Relaxed structures from a DFT study of these cases:
- MoO2Cl2 adsorbed on a full inhibitor layer of butanal (bound by butanal → C4H7O* + ½ H2; 5.9 per nm²) on bare Mo(110)
- the reaction MoO2Cl2 → MoOCl2* + O* at a full inhibitor layer of butanal (bound by butanal → C4H7O* + ½ H2; 5.9 per nm²) on bare Mo(110)
- the reaction MoO2Cl2 → MoO2Cl2* (between the inhibitors) at a full inhibitor layer of butanal (bound by butanal → C4H7O* + ½ H2; 5.9 per nm²) on bare Mo(110)
- the reaction MoO2Cl2 → MoO2Cl* + Cl* at a full inhibitor layer of butanal (bound by butanal → C4H7O* + ½ H2; 5.9 per nm²) on bare Mo(110)
- MoO2Cl2 adsorbed on a full inhibitor layer of butanal (bound by butanal → C4H7O* + ½ H2; 5.9 per nm²), less one molecule per cell, on bare Mo(110)
- the reaction MoO2Cl2 → MoOCl2* + O* at a full inhibitor layer of butanal (bound by butanal → C4H7O* + ½ H2; 5.9 per nm²), less one molecule per cell, on bare Mo(110)
- the reaction MoO2Cl2 → MoO2Cl* + Cl* at a full inhibitor layer of butanal (bound by butanal → C4H7O* + ½ H2; 5.9 per nm²), less one molecule per cell, on bare Mo(110)

They can include metastable forms and reference structures, such as a clean host or a free molecule. Learned potentials proposed many of the starting structures, and made any amorphous part.

A slab (C36Cl2H63Mo89O11), relaxed in r2SCAN+rVV10 with the first 44 atoms held:
201
Lattice="12.9631 0 0 -6.1003 11.8623 0 0 0 30" pbc="T T F"
Mo 6.482 0 6
Mo 9.15 0.539 6
Mo 11.819 1.078 6
Mo 1.525 1.618 6
Mo 4.194 2.157 6
Mo 6.863 2.696 6
Mo 9.532 3.235 6
Mo -0.762 3.774 6
Mo 1.906 4.314 6
Mo 4.575 4.853 6
Mo 7.244 5.392 6
Mo -3.05 5.931 6
Mo -0.381 6.47 6
Mo 2.288 7.01 6
Mo 4.957 7.549 6
Mo 7.625 8.088 6
Mo -2.669 8.627 6
Mo 0 9.166 6
Mo 2.669 9.706 6
Mo 5.338 10.245 6
Mo -4.957 10.784 6
Mo -2.288 11.323 6
Mo 0 0 8.223
Mo 2.669 0.539 8.223
Mo 5.338 1.078 8.223
Mo 8.007 1.618 8.223
Mo 10.676 2.157 8.223
Mo 0.381 2.696 8.223
Mo 3.05 3.235 8.223
Mo 5.719 3.774 8.223
Mo 8.388 4.314 8.223
Mo -1.906 4.853 8.223
Mo 0.763 5.392 8.223
Mo 3.431 5.931 8.223
Mo 6.1 6.47 8.223
Mo 8.769 7.01 8.223
Mo -1.525 7.549 8.223
Mo 1.144 8.088 8.223
Mo 3.813 8.627 8.223
Mo 6.482 9.166 8.223
Mo -3.813 9.706 8.223
Mo -1.144 10.245 8.223
Mo 1.525 10.784 8.223
Mo 4.194 11.323 8.223
Mo 11.815 1.068 10.449
Mo 1.516 1.59 10.417
Mo 4.179 2.161 10.432
Mo 9.545 3.234 10.384
Mo 1.899 4.299 10.45
Mo 2.289 7.028 10.43
Mo 7.628 8.092 10.444
Mo 0.004 9.187 10.412
Mo 5.318 10.238 10.441
Mo -4.959 10.767 10.403
Mo 6.471 -0.001 10.469
Mo 9.129 0.521 10.493
Mo 6.861 2.686 10.505
Mo -0.753 3.771 10.471
Mo 4.6 4.854 10.496
Mo 7.252 5.398 10.493
Mo 9.91 5.918 10.47
Mo -0.375 6.461 10.498
Mo 4.965 7.546 10.487
Mo -2.664 8.612 10.475
Mo 2.675 9.722 10.462
Mo -2.295 11.328 10.452
Mo 10.634 2.184 12.534
Mo -0.048 0.093 12.561
Mo 2.668 0.526 12.552
Mo 7.958 1.744 12.615
Mo 2.969 3.137 12.552
Mo 3.411 5.89 12.578
Mo -1.445 7.611 12.583
Mo 1.162 8.008 12.643
Mo 6.516 9.144 12.596
Mo -3.812 9.696 12.629
Mo -1.165 10.178 12.63
Mo 5.258 1.048 12.726
Mo 0.391 2.689 12.7
Mo 5.571 3.797 12.708
Mo 8.462 4.269 12.652
Mo -1.965 4.757 12.701
Mo 0.818 5.414 12.679
Mo 6.302 6.551 12.728
Mo 8.756 7.016 12.713
Mo 3.796 8.588 12.665
Mo 1.537 10.71 12.673
Mo 4.239 11.371 12.75
O 7.077 0.461 14.019
O 3.86 4.294 14.052
O -2.42 6.451 14.085
O -0.21 4.317 14.217
O 3.824 7.164 14.221
O 10.516 0.955 14.3
O 6.229 5.117 14.272
O -4.001 8.532 14.329
O 3.013 10.573 14.287
C 11.715 0.297 14.525
C -0.071 1.18 14.534
C 2.603 7.772 14.519
H -0.463 10.447 14.519
C 7.543 4.793 14.61
C 1.417 6.93 14.622
C 7.77 9.146 14.619
C -1.086 11.412 14.649
H 6.803 2.863 14.731
C 7.783 3.357 14.691
C 5.912 0.659 14.753
H -0.473 2.172 14.788
H 1.729 5.876 14.755
C 6.586 8.329 14.752
H 6.878 7.277 14.902
H -4.462 11.851 15.004
H 2.707 8.55 15.271
H -5.093 10.001 15.287
H 5.562 11.391 15.294
C 1.091 0.833 15.442
H 1.784 1.68 15.401
C 3.887 4.273 15.429
H 7.953 5.459 15.369
C -2.709 6.275 15.412
H 4.648 9.087 15.403
H 3.886 2.225 15.509
C 0.206 4.162 15.522
H -2.851 10.499 15.471
H 6.019 1.292 15.631
H 1.284 4.033 15.618
H 9.91 5.271 15.623
H 0.131 8.371 15.555
C 2.999 10.88 15.609
H 8.779 1.745 15.69
H 9.708 3.203 15.669
H -0.39 6.718 15.729
C 0.489 7.353 15.745
C 8.688 2.828 15.791
C 5.595 8.769 15.829
C -2.102 11.241 15.761
H 3.468 0.319 15.904
H 3.914 5.263 15.867
H 1.013 10.39 16.039
H 3.943 11.233 15.997
C 3.89 3.131 16.109
H -2.252 8.186 16.113
H 6.005 9.643 16.347
H -1.669 4.208 16.43
H 4.977 6.78 16.381
C -2.583 7.186 16.37
C 1.962 10.737 16.433
C -0.601 4.115 16.579
C 0.746 0.523 16.892
C 5.34 7.685 16.866
H -0.988 9.865 17.044
H 6.974 11.502 16.991
C 1.147 7.274 17.12
C -1.484 10.838 17.1
C 8.141 3.159 17.18
H 1.984 7.97 17.212
H 0.216 1.363 17.343
H 7.123 2.773 17.295
H 1.529 6.266 17.301
H 8.094 4.237 17.357
H 6.252 7.436 17.411
H -0.743 11.568 17.427
H 1.647 0.335 17.482
C 3.925 2.989 17.594
H 4.601 8.012 17.602
C -2.856 6.881 17.804
H 9.906 0.46 17.914
H 4.75 2.314 17.859
H 3.024 2.452 17.922
H 9.731 5.857 17.898
H 0.431 7.51 17.912
H 8.181 7.878 17.878
H -2.256 10.781 17.872
C 2.028 11.069 17.893
H 8.758 2.712 17.964
H 0.858 3.543 18.036
C -0.137 4 17.997
H 7.435 0.034 18.1
H 4.986 4.813 18.091
H 3.232 4.968 18.166
H 4.126 10.625 18.28
C 4.067 4.292 18.366
H -0.02 5.008 18.415
H -1.915 6.915 18.369
C -3.839 7.869 18.426
H -3.438 8.884 18.398
C 3.408 11.437 18.42
H 11.649 2.231 18.509
H 1.629 10.223 18.467
C -1.126 3.241 18.878
H 10.879 3.766 18.907
O 6.54 9.869 18.941
H 4.092 4.104 19.44
H 8.913 7.618 19.467
H 3.365 11.661 19.486
O -4.1 11.159 19.798
H -0.759 3.157 19.901
Mo 7.357 10.541 20.266
Cl 12.186 0.331 21.175
Cl 7.61 8.984 21.902

A slab (C36Cl2H63Mo89O11), relaxed in r2SCAN+rVV10 with the first 44 atoms held:
201
Lattice="12.9631 0 0 -6.1003 11.8623 0 0 0 30" pbc="T T F"
Mo 6.482 0 6
Mo 9.15 0.539 6
Mo 11.819 1.078 6
Mo 1.525 1.618 6
Mo 4.194 2.157 6
Mo 6.863 2.696 6
Mo 9.532 3.235 6
Mo -0.762 3.774 6
Mo 1.906 4.314 6
Mo 4.575 4.853 6
Mo 7.244 5.392 6
Mo -3.05 5.931 6
Mo -0.381 6.47 6
Mo 2.288 7.01 6
Mo 4.957 7.549 6
Mo 7.625 8.088 6
Mo -2.669 8.627 6
Mo 0 9.166 6
Mo 2.669 9.706 6
Mo 5.338 10.245 6
Mo -4.957 10.784 6
Mo -2.288 11.323 6
Mo 0 0 8.223
Mo 2.669 0.539 8.223
Mo 5.338 1.078 8.223
Mo 8.007 1.618 8.223
Mo 10.676 2.157 8.223
Mo 0.381 2.696 8.223
Mo 3.05 3.235 8.223
Mo 5.719 3.774 8.223
Mo 8.388 4.314 8.223
Mo -1.906 4.853 8.223
Mo 0.763 5.392 8.223
Mo 3.431 5.931 8.223
Mo 6.1 6.47 8.223
Mo 8.769 7.01 8.223
Mo -1.525 7.549 8.223
Mo 1.144 8.088 8.223
Mo 3.813 8.627 8.223
Mo 6.482 9.166 8.223
Mo -3.813 9.706 8.223
Mo -1.144 10.245 8.223
Mo 1.525 10.784 8.223
Mo 4.194 11.323 8.223
Mo 11.813 1.066 10.449
Mo 1.515 1.591 10.416
Mo 4.179 2.16 10.433
Mo 9.546 3.236 10.382
Mo 1.899 4.3 10.449
Mo 2.287 7.028 10.429
Mo 7.628 8.091 10.442
Mo 0.002 9.188 10.414
Mo 5.317 10.24 10.438
Mo -4.959 10.766 10.402
Mo 9.129 0.521 10.496
Mo 6.861 2.685 10.506
Mo -0.754 3.77 10.471
Mo 4.599 4.853 10.494
Mo 7.251 5.399 10.491
Mo 9.91 5.919 10.469
Mo -0.376 6.46 10.5
Mo 4.964 7.545 10.484
Mo -2.663 8.612 10.476
Mo 2.676 9.721 10.465
Mo -2.293 11.329 10.454
Mo 0.373 11.86 10.472
Mo 10.635 2.186 12.535
Mo 2.97 3.137 12.55
Mo 12.911 0.087 12.552
Mo 2.667 0.527 12.557
Mo 7.96 1.746 12.614
Mo 8.462 4.271 12.649
Mo 3.413 5.887 12.576
Mo -1.446 7.609 12.59
Mo 1.163 8.015 12.64
Mo 6.509 9.142 12.59
Mo -3.807 9.695 12.617
Mo -1.165 10.176 12.638
Mo 5.258 1.042 12.73
Mo 0.391 2.689 12.691
Mo 5.569 3.798 12.709
Mo -1.968 4.761 12.711
Mo 0.818 5.412 12.676
Mo 6.297 6.548 12.721
Mo 8.761 7.007 12.715
Mo 3.81 8.579 12.657
Mo 1.55 10.712 12.683
Mo 4.236 11.371 12.765
O 7.077 0.469 14.014
O 3.858 4.294 14.054
O -2.41 6.451 14.11
O -0.221 4.319 14.206
O 3.81 7.174 14.22
O 10.547 0.971 14.302
O 6.221 5.124 14.269
O -4.016 8.535 14.312
O 3.003 10.602 14.325
C 11.735 0.297 14.536
C -0.04 1.166 14.523
C 2.587 7.772 14.524
H -0.443 10.444 14.527
C 7.536 4.803 14.604
C 1.409 6.918 14.609
C 7.754 9.149 14.603
H 6.795 2.874 14.728
C 7.776 3.366 14.684
H 1.734 5.863 14.721
C 6.574 8.327 14.747
C -1.072 11.404 14.656
C 5.916 0.66 14.757
H -0.425 2.161 14.791
H 6.863 7.279 14.918
H -4.388 11.857 14.898
H 1.83 1.68 15.342
H 2.685 8.549 15.279
H -5.106 10.006 15.267
H 5.566 11.404 15.318
C 1.159 0.815 15.382
C 3.884 4.286 15.431
H 7.945 5.468 15.363
C -2.728 6.332 15.439
H 4.643 9.145 15.352
H 3.916 2.238 15.54
C 0.178 4.14 15.513
H -2.847 10.511 15.485
H 6.028 1.289 15.638
H 1.254 4 15.619
H 0.147 8.338 15.598
C 2.968 10.965 15.632
H 8.768 1.756 15.687
H 9.703 3.21 15.652
H 9.871 5.343 15.688
H -0.422 6.694 15.675
C 0.473 7.301 15.737
C 8.682 2.84 15.783
C 5.571 8.796 15.799
C -2.084 11.239 15.771
H 3.503 0.326 15.918
H 3.898 5.28 15.859
H -2.254 8.264 16.045
H 3.871 11.428 16.009
C 3.907 3.154 16.125
H 1.034 10.312 16.131
H 5.988 9.667 16.313
H -1.708 4.185 16.398
H 4.885 6.831 16.362
C -2.617 7.29 16.353
C 1.949 10.783 16.476
C -0.644 4.071 16.557
C 0.88 0.449 16.834
C 5.253 7.735 16.843
H -5.82 11.406 16.929
H -0.993 9.84 17.048
C 1.112 7.125 17.111
C -1.462 10.825 17.105
C 8.145 3.18 17.173
H 1.454 6.095 17.239
H 1.971 7.784 17.246
H 0.329 1.251 17.327
H 7.113 2.831 17.281
H 1.805 0.288 17.391
H 8.136 4.258 17.357
H 6.135 7.465 17.428
H -0.701 11.537 17.423
H 4.494 8.096 17.541
C 3.953 3.037 17.613
H 8.043 8.075 17.598
C -2.99 7.104 17.785
H 4.78 2.365 17.881
H 9.604 6.085 17.942
H 0.398 7.342 17.909
H -2.227 10.785 17.884
C 2.019 11.285 17.884
H 7.349 0.192 18.035
H 3.052 2.508 17.956
H 8.741 2.704 17.954
H 0.811 3.454 17.992
C -0.2 3.874 17.972
H 2.978 11.789 18.03
H 5.02 4.868 18.07
H 3.267 5.027 18.161
C -4.037 8.125 18.236
H -3.648 9.143 18.171
H 11.6 2.048 18.277
O 5.186 10.799 18.282
C 4.103 4.353 18.363
H -2.098 7.21 18.416
H -0.131 4.85 18.468
C -1.174 3.006 18.768
H 0.889 9.69 18.842
H 10.828 3.514 18.87
H 2.638 9.457 18.871
C 1.846 10.205 18.949
H 8.617 7.955 19.269
H 4.139 4.182 19.439
H -0.796 2.804 19.771
Mo 5.864 10.599 19.826
O -5.441 10.936 19.795
H 1.886 10.637 19.951
Cl 5.508 8.47 20.552
Cl 10.892 0.11 21.29

A slab (C36Cl2H63Mo89O11, net moment 0.4 μB), relaxed in r2SCAN+rVV10 with the first 44 atoms held:
201
Lattice="12.9631 0 0 -6.1003 11.8623 0 0 0 30" pbc="T T F"
Mo 6.482 0 6
Mo 9.15 0.539 6
Mo 11.819 1.078 6
Mo 1.525 1.618 6
Mo 4.194 2.157 6
Mo 6.863 2.696 6
Mo 9.532 3.235 6
Mo -0.762 3.774 6
Mo 1.906 4.314 6
Mo 4.575 4.853 6
Mo 7.244 5.392 6
Mo -3.05 5.931 6
Mo -0.381 6.47 6
Mo 2.288 7.01 6
Mo 4.957 7.549 6
Mo 7.625 8.088 6
Mo -2.669 8.627 6
Mo 0 9.166 6
Mo 2.669 9.706 6
Mo 5.338 10.245 6
Mo -4.957 10.784 6
Mo -2.288 11.323 6
Mo 0 0 8.223
Mo 2.669 0.539 8.223
Mo 5.338 1.078 8.223
Mo 8.007 1.618 8.223
Mo 10.676 2.157 8.223
Mo 0.381 2.696 8.223
Mo 3.05 3.235 8.223
Mo 5.719 3.774 8.223
Mo 8.388 4.314 8.223
Mo -1.906 4.853 8.223
Mo 0.763 5.392 8.223
Mo 3.431 5.931 8.223
Mo 6.1 6.47 8.223
Mo 8.769 7.01 8.223
Mo -1.525 7.549 8.223
Mo 1.144 8.088 8.223
Mo 3.813 8.627 8.223
Mo 6.482 9.166 8.223
Mo -3.813 9.706 8.223
Mo -1.144 10.245 8.223
Mo 1.525 10.784 8.223
Mo 4.194 11.323 8.223
Mo 11.815 1.068 10.448
Mo 1.516 1.59 10.416
Mo 4.179 2.161 10.431
Mo 9.545 3.234 10.383
Mo 1.899 4.298 10.449
Mo 2.289 7.029 10.431
Mo 7.628 8.092 10.445
Mo 0.004 9.187 10.412
Mo 5.319 10.238 10.44
Mo -4.959 10.767 10.402
Mo 6.471 -0.001 10.469
Mo 9.129 0.521 10.493
Mo 6.862 2.686 10.505
Mo -0.753 3.771 10.47
Mo 4.599 4.854 10.496
Mo 7.252 5.398 10.494
Mo 9.91 5.918 10.47
Mo -0.375 6.461 10.498
Mo 4.965 7.546 10.488
Mo -2.664 8.612 10.475
Mo 2.675 9.721 10.463
Mo -2.295 11.327 10.453
Mo 10.633 2.184 12.534
Mo -0.048 0.092 12.559
Mo 2.667 0.525 12.552
Mo 7.958 1.743 12.615
Mo 2.969 3.136 12.552
Mo 3.411 5.89 12.577
Mo -1.445 7.611 12.584
Mo 1.161 8.008 12.644
Mo 6.515 9.144 12.597
Mo -3.812 9.696 12.629
Mo -1.165 10.177 12.631
Mo 5.257 1.047 12.725
Mo 0.39 2.689 12.7
Mo 5.571 3.795 12.708
Mo 8.462 4.268 12.651
Mo -1.965 4.758 12.701
Mo 0.819 5.414 12.679
Mo 6.3 6.551 12.73
Mo 8.755 7.015 12.713
Mo 3.796 8.589 12.667
Mo 1.537 10.71 12.673
Mo 4.239 11.37 12.749
O 7.076 0.461 14.018
O 3.859 4.293 14.051
O -2.421 6.45 14.083
O -0.209 4.316 14.214
O 3.825 7.161 14.22
O 10.515 0.954 14.298
O 6.23 5.114 14.27
O -4 8.531 14.328
O 3.012 10.572 14.285
C 11.714 0.296 14.525
C -0.072 1.179 14.533
C 2.604 7.77 14.519
H -0.463 10.448 14.519
C 7.543 4.79 14.611
C 1.418 6.929 14.622
C 7.77 9.145 14.619
C -1.087 11.412 14.649
H 6.802 2.861 14.731
C 7.783 3.354 14.691
C 5.91 0.659 14.753
H -0.474 2.171 14.786
H 1.73 5.874 14.756
C 6.587 8.326 14.752
H 6.881 7.275 14.903
H -4.463 11.849 15.001
H 2.709 8.547 15.271
H -5.093 9.998 15.288
H 5.561 11.39 15.294
C 1.091 0.832 15.439
H 1.783 1.679 15.398
C 3.886 4.273 15.428
H 7.953 5.457 15.368
C -2.709 6.274 15.411
H 4.648 9.083 15.402
H 3.885 2.225 15.508
C 0.207 4.16 15.521
H -2.852 10.499 15.47
H 6.019 1.291 15.632
H 1.285 4.03 15.616
H 9.911 5.269 15.622
H 0.132 8.37 15.555
C 3 10.876 15.608
H 8.779 1.742 15.689
H 9.708 3.201 15.67
H -0.389 6.717 15.729
C 0.489 7.352 15.745
C 8.687 2.825 15.791
C 5.596 8.765 15.828
C -2.103 11.241 15.761
H 3.467 0.319 15.904
H 3.914 5.262 15.866
H 1.013 10.387 16.037
H 3.944 11.227 15.997
C 3.89 3.131 16.108
H -2.251 8.184 16.113
H 6.005 9.64 16.347
H -1.668 4.209 16.429
H 4.98 6.775 16.382
C -2.583 7.184 16.37
C 1.962 10.734 16.432
C -0.6 4.114 16.577
C 0.745 0.522 16.89
C 5.342 7.681 16.866
H -0.989 9.864 17.044
H 6.973 11.502 16.989
C 1.148 7.273 17.12
C -1.485 10.837 17.1
C 8.141 3.156 17.18
H 1.985 7.969 17.212
H 0.214 1.363 17.34
H 7.123 2.769 17.295
H 1.53 6.265 17.301
H 8.094 4.234 17.357
H 6.254 7.435 17.411
H -0.743 11.567 17.426
H 1.644 0.335 17.481
C 3.924 2.989 17.593
H 4.604 8.009 17.602
C -2.856 6.879 17.804
H 9.905 0.457 17.913
H 4.749 2.313 17.858
H 3.023 2.451 17.92
H 9.73 5.855 17.898
H 0.432 7.509 17.912
H 8.183 7.881 17.878
H -2.256 10.782 17.872
C 2.028 11.065 17.891
H 8.757 2.709 17.964
H 0.858 3.54 18.035
C -0.137 3.998 17.996
H 7.435 0.029 18.099
H 4.985 4.813 18.09
H 3.23 4.967 18.166
H 4.127 10.623 18.279
C 4.065 4.292 18.366
H -0.019 5.006 18.413
H -1.914 6.911 18.368
C -3.837 7.868 18.426
H -3.434 8.883 18.4
C 3.408 11.434 18.418
H 11.649 2.23 18.508
H 1.629 10.219 18.465
C -1.127 3.24 18.876
H 10.878 3.764 18.903
O 6.534 9.869 18.912
H 4.09 4.103 19.439
H 8.914 7.617 19.467
H 3.365 11.658 19.484
O -4.085 11.163 19.772
H -0.761 3.156 19.899
Mo 7.365 10.542 20.232
Cl 12.192 0.328 21.16
Cl 7.607 8.992 21.884

A slab (C36H63Mo88O9), relaxed in r2SCAN+rVV10 with the first 44 atoms held:
196
Lattice="12.9631 0 0 -6.1003 11.8623 0 0 0 27.5" pbc="T T F"
Mo 6.482 0 6
Mo 9.15 0.539 6
Mo 11.819 1.078 6
Mo 1.525 1.618 6
Mo 4.194 2.157 6
Mo 6.863 2.696 6
Mo 9.532 3.235 6
Mo -0.762 3.774 6
Mo 1.906 4.314 6
Mo 4.575 4.853 6
Mo 7.244 5.392 6
Mo -3.05 5.931 6
Mo -0.381 6.47 6
Mo 2.288 7.01 6
Mo 4.957 7.549 6
Mo 7.625 8.088 6
Mo -2.669 8.627 6
Mo 0 9.166 6
Mo 2.669 9.706 6
Mo 5.338 10.245 6
Mo -4.957 10.784 6
Mo -2.288 11.323 6
Mo 0 0 8.223
Mo 2.669 0.539 8.223
Mo 5.338 1.078 8.223
Mo 8.007 1.618 8.223
Mo 10.676 2.157 8.223
Mo 0.381 2.696 8.223
Mo 3.05 3.235 8.223
Mo 5.719 3.774 8.223
Mo 8.388 4.314 8.223
Mo -1.906 4.853 8.223
Mo 0.763 5.392 8.223
Mo 3.431 5.931 8.223
Mo 6.1 6.47 8.223
Mo 8.769 7.01 8.223
Mo -1.525 7.549 8.223
Mo 1.144 8.088 8.223
Mo 3.813 8.627 8.223
Mo 6.482 9.166 8.223
Mo -3.813 9.706 8.223
Mo -1.144 10.245 8.223
Mo 1.525 10.784 8.223
Mo 4.194 11.323 8.223
Mo 11.825 1.071 10.449
Mo 1.528 1.608 10.427
Mo 4.175 2.169 10.418
Mo 9.54 3.228 10.395
Mo 1.874 4.29 10.43
Mo 2.298 7.025 10.435
Mo 7.627 8.091 10.447
Mo 0.012 9.192 10.422
Mo 5.32 10.232 10.441
Mo -4.959 10.771 10.398
Mo -2.299 11.314 10.433
Mo 6.466 0.008 10.479
Mo 9.126 0.524 10.49
Mo 6.863 2.702 10.522
Mo -0.759 3.771 10.477
Mo 4.598 4.843 10.476
Mo 7.247 5.391 10.503
Mo 9.903 5.917 10.479
Mo -0.381 6.465 10.503
Mo 4.972 7.548 10.471
Mo -2.667 8.611 10.478
Mo 2.681 9.718 10.467
Mo 3.378 5.907 12.444
Mo 2.679 0.499 12.531
Mo 10.631 2.179 12.542
Mo -0.027 0.085 12.565
Mo 5.254 1.026 12.602
Mo 3.029 3.175 12.614
Mo -1.457 7.614 12.593
Mo 6.521 9.121 12.585
Mo -3.808 9.707 12.621
Mo -1.121 10.178 12.624
Mo 7.983 1.661 12.655
Mo 0.406 2.675 12.7
Mo 5.517 3.808 12.741
Mo 8.456 4.261 12.66
Mo -1.979 4.742 12.709
Mo 0.835 5.391 12.695
Mo 6.253 6.526 12.719
Mo 8.753 6.997 12.707
Mo 1.123 7.975 12.68
Mo 3.711 8.662 12.721
Mo 1.587 10.705 12.703
Mo 4.283 11.363 12.725
O -2.389 6.443 14.118
O 3.841 7.016 14.149
O 7.382 0.379 14.187
O -0.207 4.305 14.22
O 3.154 10.386 14.246
O 10.507 0.913 14.308
O 6.142 5.137 14.29
O -3.966 8.573 14.317
O 4.134 3.205 14.426
C 11.72 0.274 14.515
C -0.069 1.16 14.549
C 2.647 7.663 14.486
H -0.421 10.482 14.499
C 6.106 0.679 14.63
C 7.471 4.819 14.6
C 1.431 6.855 14.604
C 7.761 9.142 14.559
C -0.966 11.495 14.557
H 6.771 2.878 14.734
C 7.735 3.388 14.686
H 1.761 5.787 14.651
C 6.638 8.224 14.695
H -0.487 2.153 14.771
H 7.053 7.211 14.821
H 1.642 0.013 15.128
H 7.801 9.985 15.25
H 2.8 8.39 15.281
H 5.587 11.361 15.278
H 6.072 1.398 15.449
H 3.826 5 15.427
H 7.895 5.486 15.351
C -2.72 6.31 15.436
H -2.819 10.769 15.35
C 1.035 0.823 15.537
C 0.207 4.106 15.513
H 1.704 1.689 15.59
H 9.666 3.296 15.649
C 4.064 3.944 15.557
H 1.285 3.955 15.602
C 3.121 10.66 15.582
C -2.027 11.467 15.636
H 3.625 0.598 15.708
H 8.797 1.801 15.66
H 9.865 5.32 15.666
C 8.663 2.878 15.777
C 0.609 7.209 15.834
H 4.814 7.907 15.79
H 0.276 8.249 15.755
H -0.298 6.611 15.856
C 5.72 8.501 15.874
H 5.413 9.548 15.862
H 1.137 10.139 15.968
H 4.046 11.046 15.981
H -2.257 8.23 16.119
H -1.664 4.172 16.432
C -2.636 7.247 16.378
C 2.076 10.487 16.386
C -0.599 4.031 16.569
C 4.338 3.453 16.77
C 0.569 0.441 16.942
H 4.598 2.4 16.87
H -0.99 10.082 16.96
C -1.477 11.061 17.003
H 6.975 11.31 16.968
C 1.402 7.001 17.124
C 8.122 3.167 17.177
H 1.733 5.961 17.203
H 6.705 7.131 17.235
H 2.293 7.633 17.157
C 6.399 8.182 17.205
H -0.174 1.151 17.309
H 7.143 2.699 17.313
H 7.99 4.239 17.351
H 7.293 8.792 17.353
H -0.738 11.781 17.36
H 1.409 0.434 17.642
H -2.279 11.002 17.743
H 4.034 5.306 17.769
C -3.061 6.996 17.788
C 2.11 10.797 17.849
H 9.888 0.313 17.885
H 8.793 2.778 17.948
H 9.478 5.989 17.868
H 0.754 3.137 17.956
C -0.117 3.798 17.97
C 4.405 4.301 18
H 0.801 7.233 18.005
H -3.87 7.688 18.047
H 5.724 8.357 18.047
H 1.359 11.569 18.062
H 4.231 10.502 18.235
H 5.458 4.428 18.285
H 0.234 4.74 18.409
H 1.773 9.915 18.409
C 3.458 11.26 18.385
H 11.356 2.29 18.473
H -1.151 6.424 18.64
H -1.477 8.155 18.721
C -1.933 7.165 18.805
C -1.21 3.228 18.869
H 10.918 3.93 18.943
H 2.584 3.644 18.985
C 3.652 3.715 19.192
H 4.013 2.709 19.419
H 3.396 11.469 19.454
H -2.304 7.051 19.825
H -0.837 3.041 19.877
H 3.785 4.327 20.086
